Relaxed structures from a DFT study of ZrCl4 adsorbed on fluorinated rutile TiO2(110), with 5.2 terminal F and 5.2 bridging F per nm²

They can include metastable forms and reference structures, such as a clean host or a free molecule. Learned potentials proposed many of the starting structures, and made any amorphous part.

A slab (Cl4F12H12O72Ti36Zr), relaxed in r2SCAN+rVV10 with the first 54 atoms held:
137
Lattice="10.9719 0 0 3.3121 10.4601 0 0 0 32" pbc="T T F"
H 0.694 0.504 5
H 3.074 2.247 5
H 5.455 3.991 5
H 7.835 5.734 5
H 10.216 7.477 5
H 12.597 9.221 5
H 6.2 1.511 5.433
O 2.484 1.582 5.391
O 4.865 3.325 5.391
H 8.581 3.255 5.433
H 10.962 4.998 5.433
O 7.245 5.068 5.391
H 2.371 6.741 5.433
O 9.626 6.812 5.391
H 4.751 8.485 5.433
O 12.007 8.555 5.391
H 7.132 10.228 5.433
O 3.415 10.299 5.391
O 6.676 0.872 6.001
O 9.057 2.615 6.001
O 11.438 4.358 6.001
O 2.846 6.102 6.001
O 5.227 7.845 6.001
O 7.608 9.588 6.001
Ti 0 0 7.27
Ti 5.486 0 7.27
O 9.032 0.152 7.27
O 4.321 1.591 7.27
Ti 2.381 1.743 7.27
Ti 7.867 1.743 7.27
O 11.413 1.895 7.27
O 6.701 3.335 7.27
Ti 4.761 3.487 7.27
Ti 10.247 3.487 7.27
O 2.821 3.639 7.27
O 9.082 5.078 7.27
Ti 1.656 5.23 7.27
Ti 7.142 5.23 7.27
O 5.202 5.382 7.27
O 11.463 6.821 7.27
Ti 4.037 6.973 7.27
Ti 9.523 6.973 7.27
O 7.583 7.125 7.27
O 2.871 8.565 7.27
Ti 6.417 8.717 7.27
Ti 11.903 8.717 7.27
O 9.963 8.869 7.27
O 5.252 10.308 7.27
O 6.676 0.872 8.538
O 9.057 2.615 8.538
O 11.438 4.358 8.538
O 2.846 6.102 8.538
O 5.227 7.845 8.538
O 7.608 9.588 8.538
O 2.407 1.733 9.284
O 4.78 3.472 9.283
O 7.155 5.221 9.281
O 9.536 6.969 9.288
O 11.921 8.716 9.287
O 3.336 10.459 9.282
Ti 1.171 0.825 10.526
O 4.757 1.008 10.536
O 11.013 2.471 10.516
Ti 3.581 2.627 10.505
Ti 9.083 2.61 10.478
O 2.412 4.21 10.528
Ti 6.026 4.381 10.527
Ti 11.448 4.354 10.511
O 9.524 4.498 10.521
O 4.786 5.945 10.516
Ti 2.865 6.107 10.511
O 11.9 6.237 10.53
Ti 5.244 7.831 10.478
Ti 10.739 7.837 10.517
O 3.303 7.977 10.521
O 9.552 9.443 10.531
O 8.624 0.73 10.562
Ti 6.673 0.86 10.573
O 7.141 2.746 10.555
Ti 8.375 6.118 10.641
O 7.167 7.698 10.562
Ti 7.638 9.602 10.573
Ti 13.089 9.572 10.642
O 5.693 9.719 10.555
O 2.415 1.747 11.831
O 4.762 3.466 11.832
O 7.157 5.205 11.809
O 9.541 6.978 11.825
O 11.911 8.712 11.824
O 3.347 10.451 11.809
O 9.137 2.665 12.475
O 11.44 4.366 12.512
O 2.851 6.112 12.512
O 5.169 7.793 12.475
O 6.645 0.843 12.556
O 7.658 9.62 12.557
Ti 7.898 1.709 13.519
Ti 6.454 8.687 13.519
O 9.075 0.182 13.7
Ti 2.336 1.711 13.734
Ti 4.821 3.53 13.734
O 2.809 3.67 13.737
Ti 1.706 5.176 13.675
O 7.555 7.104 13.699
O 4.387 1.515 13.844
O 11.44 1.913 13.812
O 6.72 3.312 13.773
Ti 10.2 3.563 13.773
O 9.112 5.05 13.807
O 5.191 5.371 13.812
O 11.463 6.836 13.808
Ti 3.991 7.051 13.774
O 2.904 8.538 13.808
O 5.282 10.293 13.774
Ti 9.541 7.033 13.928
Ti 11.856 8.728 13.928
O 9.935 8.923 13.917
Ti 10.977 0.027 13.952
Ti 7.129 5.245 13.95
Ti 5.425 0.097 14.276
F 7.011 0.93 15.019
F 9.086 2.603 14.969
F 11.453 4.375 15.008
F 2.839 6.103 15.008
F 5.243 7.824 14.969
F 7.464 9.296 15.019
F 2.491 1.853 15.648
F 4.637 3.425 15.648
F 0.011 0.001 15.696
F 7.153 5.23 15.695
F 9.441 6.938 15.674
F 11.978 8.795 15.674
Cl 5.099 0.541 16.682
Zr 3.59 2.605 17.411
Cl 2.207 4.495 17.532
Cl 2.402 1.132 18.773
Cl 5.355 3.29 18.773

A slab (Cl4F12H12O72Ti36Zr), relaxed in r2SCAN+rVV10 with the first 54 atoms held:
137
Lattice="10.9719 0 0 3.3121 10.4601 0 0 0 32" pbc="T T F"
H 0.694 0.504 5
H 3.074 2.247 5
H 5.455 3.991 5
H 7.835 5.734 5
H 10.216 7.477 5
H 12.597 9.221 5
H 6.2 1.511 5.433
O 2.484 1.582 5.391
O 4.865 3.325 5.391
H 8.581 3.255 5.433
H 10.962 4.998 5.433
O 7.245 5.068 5.391
H 2.371 6.741 5.433
O 9.626 6.812 5.391
H 4.751 8.485 5.433
O 12.007 8.555 5.391
H 7.132 10.228 5.433
O 3.415 10.299 5.391
O 6.676 0.872 6.001
O 9.057 2.615 6.001
O 11.438 4.358 6.001
O 2.846 6.102 6.001
O 5.227 7.845 6.001
O 7.608 9.588 6.001
Ti 0 0 7.27
Ti 5.486 0 7.27
O 9.032 0.152 7.27
O 4.321 1.591 7.27
Ti 2.381 1.743 7.27
Ti 7.867 1.743 7.27
O 11.413 1.895 7.27
O 6.701 3.335 7.27
Ti 4.761 3.487 7.27
Ti 10.247 3.487 7.27
O 2.821 3.639 7.27
O 9.082 5.078 7.27
Ti 1.656 5.23 7.27
Ti 7.142 5.23 7.27
O 5.202 5.382 7.27
O 11.463 6.821 7.27
Ti 4.037 6.973 7.27
Ti 9.523 6.973 7.27
O 7.583 7.125 7.27
O 2.871 8.565 7.27
Ti 6.417 8.717 7.27
Ti 11.903 8.717 7.27
O 9.963 8.869 7.27
O 5.252 10.308 7.27
O 6.676 0.872 8.538
O 9.057 2.615 8.538
O 11.438 4.358 8.538
O 2.846 6.102 8.538
O 5.227 7.845 8.538
O 7.608 9.588 8.538
O 2.405 1.736 9.286
O 4.781 3.474 9.285
O 7.165 5.22 9.279
O 9.545 6.963 9.278
O 11.93 8.71 9.279
O 3.34 10.453 9.28
O 8.619 0.722 10.53
Ti 6.682 0.852 10.503
O 4.759 0.999 10.541
O 11.003 2.466 10.529
Ti 9.058 2.605 10.496
O 7.14 2.741 10.543
O 2.41 4.208 10.526
Ti 11.448 4.337 10.504
O 9.523 4.485 10.543
O 4.79 5.952 10.53
Ti 2.847 6.09 10.503
O 11.902 6.228 10.541
O 7.17 7.697 10.53
Ti 5.234 7.827 10.497
O 3.31 7.971 10.544
O 9.551 9.439 10.525
Ti 7.611 9.577 10.504
O 5.693 9.718 10.543
Ti 1.156 0.824 10.562
Ti 3.557 2.583 10.555
Ti 5.931 4.323 10.588
Ti 8.307 6.062 10.563
Ti 10.684 7.801 10.575
Ti 13.058 9.543 10.576
O 2.404 1.737 11.844
O 4.775 3.477 11.824
O 7.157 5.219 11.814
O 9.539 6.965 11.816
O 11.916 8.706 11.816
O 3.332 10.455 11.816
O 6.685 0.85 12.52
O 9.081 2.597 12.51
O 11.471 4.341 12.521
O 2.861 6.072 12.52
O 5.247 7.833 12.511
O 7.633 9.579 12.521
Ti 7.935 1.657 13.701
Ti 10.312 3.408 13.704
Ti 1.723 5.149 13.742
Ti 4.104 6.892 13.701
Ti 6.493 8.624 13.706
Ti 8.869 10.371 13.737
O 9.032 0.162 13.758
O 4.355 1.551 13.819
Ti 2.441 1.667 13.846
O 11.423 1.91 13.788
O 6.74 3.292 13.791
O 2.821 3.65 13.806
O 9.119 5.034 13.785
O 5.203 5.395 13.771
O 11.502 6.78 13.799
O 7.583 7.132 13.765
O 2.91 8.525 13.781
O 9.964 8.879 13.779
O 5.296 10.277 13.808
Ti 4.819 3.419 13.905
Ti 7.2 5.153 13.906
Ti 9.584 6.899 13.902
Ti 11.968 8.645 13.909
Ti 3.37 10.393 13.894
F 6.724 0.849 15.009
F 9.077 2.594 15.005
F 11.422 4.352 15.008
F 2.871 6.117 15.009
F 5.247 7.829 15.006
F 7.627 9.538 15.01
F 10.931 0.003 15.637
F 9.51 6.986 15.648
F 2.396 1.761 15.692
F 4.788 3.528 15.657
F 7.142 5.25 15.652
F 11.903 8.74 15.654
Cl 4.807 0.904 17.431
Cl 2.287 4.303 17.455
Zr 2.861 2.091 18.054
Cl 1.013 0.719 18.38
Cl 3.457 2.519 20.257

A slab (Cl4F12H12O72Ti36Zr), relaxed in r2SCAN+rVV10 with the first 54 atoms held:
137
Lattice="10.9719 0 0 3.3121 10.4601 0 0 0 32" pbc="T T F"
H 0.694 0.504 5
H 3.074 2.247 5
H 5.455 3.991 5
H 7.835 5.734 5
H 10.216 7.477 5
H 12.597 9.221 5
H 6.2 1.511 5.433
O 2.484 1.582 5.391
O 4.865 3.325 5.391
H 8.581 3.255 5.433
H 10.962 4.998 5.433
O 7.245 5.068 5.391
H 2.371 6.741 5.433
O 9.626 6.812 5.391
H 4.751 8.485 5.433
O 12.007 8.555 5.391
H 7.132 10.228 5.433
O 3.415 10.299 5.391
O 6.676 0.872 6.001
O 9.057 2.615 6.001
O 11.438 4.358 6.001
O 2.846 6.102 6.001
O 5.227 7.845 6.001
O 7.608 9.588 6.001
Ti 0 0 7.27
Ti 5.486 0 7.27
O 9.032 0.152 7.27
O 4.321 1.591 7.27
Ti 2.381 1.743 7.27
Ti 7.867 1.743 7.27
O 11.413 1.895 7.27
O 6.701 3.335 7.27
Ti 4.761 3.487 7.27
Ti 10.247 3.487 7.27
O 2.821 3.639 7.27
O 9.082 5.078 7.27
Ti 1.656 5.23 7.27
Ti 7.142 5.23 7.27
O 5.202 5.382 7.27
O 11.463 6.821 7.27
Ti 4.037 6.973 7.27
Ti 9.523 6.973 7.27
O 7.583 7.125 7.27
O 2.871 8.565 7.27
Ti 6.417 8.717 7.27
Ti 11.903 8.717 7.27
O 9.963 8.869 7.27
O 5.252 10.308 7.27
O 6.676 0.872 8.538
O 9.057 2.615 8.538
O 11.438 4.358 8.538
O 2.846 6.102 8.538
O 5.227 7.845 8.538
O 7.608 9.588 8.538
O 2.408 1.733 9.283
O 4.781 3.471 9.283
O 7.157 5.22 9.283
O 9.538 6.968 9.287
O 11.922 8.715 9.287
O 3.336 10.457 9.283
Ti 1.171 0.827 10.536
O 4.757 1.008 10.536
O 11.014 2.471 10.515
Ti 3.579 2.624 10.501
Ti 9.08 2.603 10.479
O 2.413 4.209 10.528
Ti 6.02 4.377 10.537
Ti 11.442 4.351 10.51
O 9.523 4.496 10.522
O 4.786 5.944 10.515
Ti 2.863 6.1 10.51
O 11.9 6.236 10.531
Ti 5.239 7.829 10.479
Ti 10.736 7.834 10.522
O 3.305 7.977 10.521
O 9.552 9.443 10.533
O 8.622 0.727 10.559
Ti 6.668 0.858 10.573
O 7.143 2.746 10.558
Ti 8.368 6.114 10.629
O 7.17 7.698 10.559
Ti 7.635 9.596 10.573
Ti 13.09 9.572 10.63
O 5.692 9.718 10.558
O 2.409 1.746 11.829
O 4.767 3.471 11.829
O 7.154 5.209 11.81
O 9.543 6.977 11.823
O 11.911 8.71 11.823
O 3.345 10.454 11.81
O 9.136 2.659 12.476
O 11.438 4.366 12.511
O 2.852 6.114 12.511
O 5.174 7.792 12.476
O 6.64 0.848 12.557
O 7.654 9.625 12.556
Ti 7.849 1.775 13.525
Ti 6.407 8.752 13.524
O 9.073 0.179 13.712
Ti 2.326 1.79 13.74
Ti 4.746 3.563 13.741
O 2.817 3.66 13.741
Ti 12.583 5.306 13.67
O 7.559 7.105 13.712
O 4.381 1.524 13.842
O 11.433 1.921 13.814
O 6.72 3.314 13.769
Ti 10.197 3.565 13.774
O 9.108 5.052 13.804
O 5.185 5.38 13.815
O 11.474 6.821 13.778
Ti 3.99 7.056 13.774
O 2.902 8.542 13.804
O 5.28 10.294 13.768
Ti 7.125 5.245 13.95
Ti 9.476 7.06 13.913
Ti 11.849 8.799 13.913
O 9.932 8.926 13.899
Ti 10.977 0.032 13.95
Ti 5.414 0.111 14.259
F 7.012 0.92 15.013
F 9.081 2.607 14.971
F 11.454 4.376 15.005
F 2.837 6.102 15.005
F 5.241 7.829 14.971
F 7.473 9.293 15.013
F 0.018 0 15.695
F 2.489 1.834 15.655
F 4.656 3.42 15.657
F 7.151 5.225 15.695
F 9.491 6.935 15.66
F 11.965 8.745 15.66
Cl 5.1 0.54 16.679
Zr 3.599 2.588 17.419
Cl 2.219 4.483 17.526
Cl 2.401 1.123 18.781
Cl 5.354 3.272 18.792

A slab (Cl4F12H12O72Ti36Zr), relaxed in r2SCAN+rVV10 with the first 54 atoms held:
137
Lattice="10.9719 0 0 3.3121 10.4601 0 0 0 32" pbc="T T F"
H 0.694 0.504 5
H 3.074 2.247 5
H 5.455 3.991 5
H 7.835 5.734 5
H 10.216 7.477 5
H 12.597 9.221 5
H 6.2 1.511 5.433
O 2.484 1.582 5.391
O 4.865 3.325 5.391
H 8.581 3.255 5.433
H 10.962 4.998 5.433
O 7.245 5.068 5.391
H 2.371 6.741 5.433
O 9.626 6.812 5.391
H 4.751 8.485 5.433
O 12.007 8.555 5.391
H 7.132 10.228 5.433
O 3.415 10.299 5.391
O 6.676 0.872 6.001
O 9.057 2.615 6.001
O 11.438 4.358 6.001
O 2.846 6.102 6.001
O 5.227 7.845 6.001
O 7.608 9.588 6.001
Ti 0 0 7.27
Ti 5.486 0 7.27
O 9.032 0.152 7.27
O 4.321 1.591 7.27
Ti 2.381 1.743 7.27
Ti 7.867 1.743 7.27
O 11.413 1.895 7.27
O 6.701 3.335 7.27
Ti 4.761 3.487 7.27
Ti 10.247 3.487 7.27
O 2.821 3.639 7.27
O 9.082 5.078 7.27
Ti 1.656 5.23 7.27
Ti 7.142 5.23 7.27
O 5.202 5.382 7.27
O 11.463 6.821 7.27
Ti 4.037 6.973 7.27
Ti 9.523 6.973 7.27
O 7.583 7.125 7.27
O 2.871 8.565 7.27
Ti 6.417 8.717 7.27
Ti 11.903 8.717 7.27
O 9.963 8.869 7.27
O 5.252 10.308 7.27
O 6.676 0.872 8.538
O 9.057 2.615 8.538
O 11.438 4.358 8.538
O 2.846 6.102 8.538
O 5.227 7.845 8.538
O 7.608 9.588 8.538
O 2.402 1.739 9.284
O 4.781 3.473 9.284
O 7.163 5.223 9.28
O 9.545 6.964 9.279
O 11.928 8.712 9.28
O 3.339 10.451 9.28
O 8.619 0.724 10.53
Ti 6.684 0.852 10.503
O 4.76 1 10.538
O 11.004 2.467 10.53
Ti 3.565 2.583 10.543
Ti 9.06 2.604 10.5
O 7.14 2.744 10.544
O 2.408 4.207 10.531
Ti 11.447 4.338 10.505
O 9.521 4.486 10.538
O 4.789 5.954 10.529
Ti 2.849 6.088 10.5
O 11.902 6.229 10.538
O 7.171 7.698 10.531
Ti 5.234 7.829 10.503
O 3.309 7.973 10.545
O 9.55 9.439 10.53
Ti 7.611 9.575 10.505
O 5.691 9.717 10.538
Ti 1.156 0.823 10.562
Ti 5.938 4.328 10.594
Ti 8.313 6.064 10.562
Ti 10.687 7.8 10.579
Ti 13.059 9.542 10.576
O 0.012 0.005 11.819
O 2.413 1.718 11.836
O 4.768 3.487 11.82
O 7.16 5.218 11.816
O 9.54 6.963 11.817
O 11.919 8.703 11.817
O 6.685 0.859 12.515
O 9.085 2.607 12.518
O 11.453 4.349 12.52
O 2.856 6.08 12.518
O 5.245 7.839 12.514
O 7.622 9.58 12.523
O 9.017 0.162 13.739
Ti 7.936 1.659 13.703
Ti 10.312 3.412 13.723
Ti 1.716 5.153 13.723
O 5.208 5.408 13.739
Ti 4.106 6.888 13.703
Ti 6.482 8.636 13.723
Ti 8.865 10.38 13.724
O 4.372 1.565 13.8
Ti 2.441 1.672 13.821
O 11.441 1.93 13.788
O 6.732 3.297 13.811
O 2.792 3.631 13.79
O 9.115 5.039 13.803
O 11.501 6.787 13.803
O 7.583 7.142 13.772
O 2.909 8.533 13.811
O 9.958 8.882 13.773
O 5.274 10.26 13.798
Ti 4.818 3.422 13.897
Ti 7.197 5.164 13.912
Ti 9.579 6.906 13.91
Ti 11.959 8.652 13.913
Ti 3.366 10.393 13.894
F 6.72 0.846 15.006
F 9.079 2.589 15.012
F 11.436 4.37 15.014
F 2.874 6.08 15.013
F 5.249 7.803 15.006
F 7.625 9.575 15.017
F 10.858 0.122 15.626
F 4.694 3.643 15.628
F 2.492 1.603 15.669
F 7.118 5.269 15.656
F 9.513 6.999 15.656
F 11.885 8.761 15.657
Cl 5.013 1.374 17.565
Cl 5.261 9.585 17.564
Cl 1.315 3.195 17.84
Zr 2.713 1.294 18.025
Cl 2.792 1.187 20.343

A slab (Cl4F12H12O72Ti36Zr), relaxed in r2SCAN+rVV10 with the first 54 atoms held:
137
Lattice="10.9719 0 0 3.3121 10.4601 0 0 0 32" pbc="T T F"
H 0.694 0.504 5
H 3.074 2.247 5
H 5.455 3.991 5
H 7.835 5.734 5
H 10.216 7.477 5
H 12.597 9.221 5
H 6.2 1.511 5.433
O 2.484 1.582 5.391
O 4.865 3.325 5.391
H 8.581 3.255 5.433
H 10.962 4.998 5.433
O 7.245 5.068 5.391
H 2.371 6.741 5.433
O 9.626 6.812 5.391
H 4.751 8.485 5.433
O 12.007 8.555 5.391
H 7.132 10.228 5.433
O 3.415 10.299 5.391
O 6.676 0.872 6.001
O 9.057 2.615 6.001
O 11.438 4.358 6.001
O 2.846 6.102 6.001
O 5.227 7.845 6.001
O 7.608 9.588 6.001
Ti 0 0 7.27
Ti 5.486 0 7.27
O 9.032 0.152 7.27
O 4.321 1.591 7.27
Ti 2.381 1.743 7.27
Ti 7.867 1.743 7.27
O 11.413 1.895 7.27
O 6.701 3.335 7.27
Ti 4.761 3.487 7.27
Ti 10.247 3.487 7.27
O 2.821 3.639 7.27
O 9.082 5.078 7.27
Ti 1.656 5.23 7.27
Ti 7.142 5.23 7.27
O 5.202 5.382 7.27
O 11.463 6.821 7.27
Ti 4.037 6.973 7.27
Ti 9.523 6.973 7.27
O 7.583 7.125 7.27
O 2.871 8.565 7.27
Ti 6.417 8.717 7.27
Ti 11.903 8.717 7.27
O 9.963 8.869 7.27
O 5.252 10.308 7.27
O 6.676 0.872 8.538
O 9.057 2.615 8.538
O 11.438 4.358 8.538
O 2.846 6.102 8.538
O 5.227 7.845 8.538
O 7.608 9.588 8.538
O 2.405 1.735 9.28
O 4.786 3.478 9.28
O 7.166 5.222 9.28
O 9.547 6.965 9.28
O 11.927 8.708 9.279
O 3.336 10.452 9.28
O 8.62 0.723 10.53
Ti 6.678 0.854 10.498
O 4.76 0.998 10.544
O 11 2.466 10.53
Ti 9.059 2.597 10.499
O 7.141 2.741 10.543
O 2.408 4.209 10.53
Ti 11.44 4.34 10.499
O 9.522 4.485 10.543
O 4.789 5.952 10.531
Ti 2.848 6.083 10.498
O 11.902 6.228 10.543
O 7.17 7.696 10.53
Ti 5.229 7.827 10.499
O 3.311 7.971 10.543
O 9.551 9.44 10.53
Ti 7.609 9.569 10.499
O 5.692 9.714 10.543
Ti 1.158 0.826 10.573
Ti 3.538 2.568 10.574
Ti 5.918 4.311 10.574
Ti 8.299 6.054 10.574
Ti 10.68 7.798 10.571
Ti 13.062 9.543 10.572
O 2.397 1.734 11.822
O 4.777 3.477 11.822
O 7.159 5.22 11.822
O 9.537 6.966 11.822
O 11.919 8.708 11.82
O 3.33 10.45 11.82
O 6.695 0.856 12.52
O 9.076 2.6 12.521
O 11.457 4.341 12.522
O 2.863 6.082 12.52
O 5.249 7.828 12.519
O 7.625 9.57 12.522
Ti 7.935 1.66 13.713
Ti 10.315 3.403 13.713
Ti 1.724 5.145 13.715
Ti 4.102 6.89 13.708
Ti 6.483 8.632 13.717
Ti 8.865 10.379 13.709
O 9.034 0.166 13.773
O 4.359 1.549 13.809
O 11.41 1.906 13.775
O 6.738 3.291 13.801
O 2.821 3.651 13.775
O 9.121 5.039 13.803
O 5.203 5.395 13.776
O 11.499 6.78 13.802
O 7.579 7.135 13.782
O 2.909 8.523 13.794
O 9.963 8.882 13.775
O 5.293 10.267 13.803
Ti 2.439 1.672 13.905
Ti 4.821 3.416 13.904
Ti 7.2 5.158 13.906
Ti 9.581 6.902 13.901
Ti 11.96 8.645 13.896
Ti 3.371 10.387 13.902
F 6.706 0.848 15.016
F 9.077 2.597 15.02
F 11.458 4.339 15.021
F 2.867 6.084 15.018
F 5.235 7.83 15.014
F 7.635 9.565 15.018
F 11.904 8.744 15.648
F 10.966 0.017 15.654
F 2.358 1.775 15.654
F 4.748 3.523 15.655
F 7.139 5.235 15.658
F 9.511 7.009 15.655
Cl 4.823 0.921 17.718
Cl 6.851 7.795 17.776
Cl 10.494 8.549 18.58
Zr 8.313 9.311 18.767
Cl 7.766 9.543 21.011
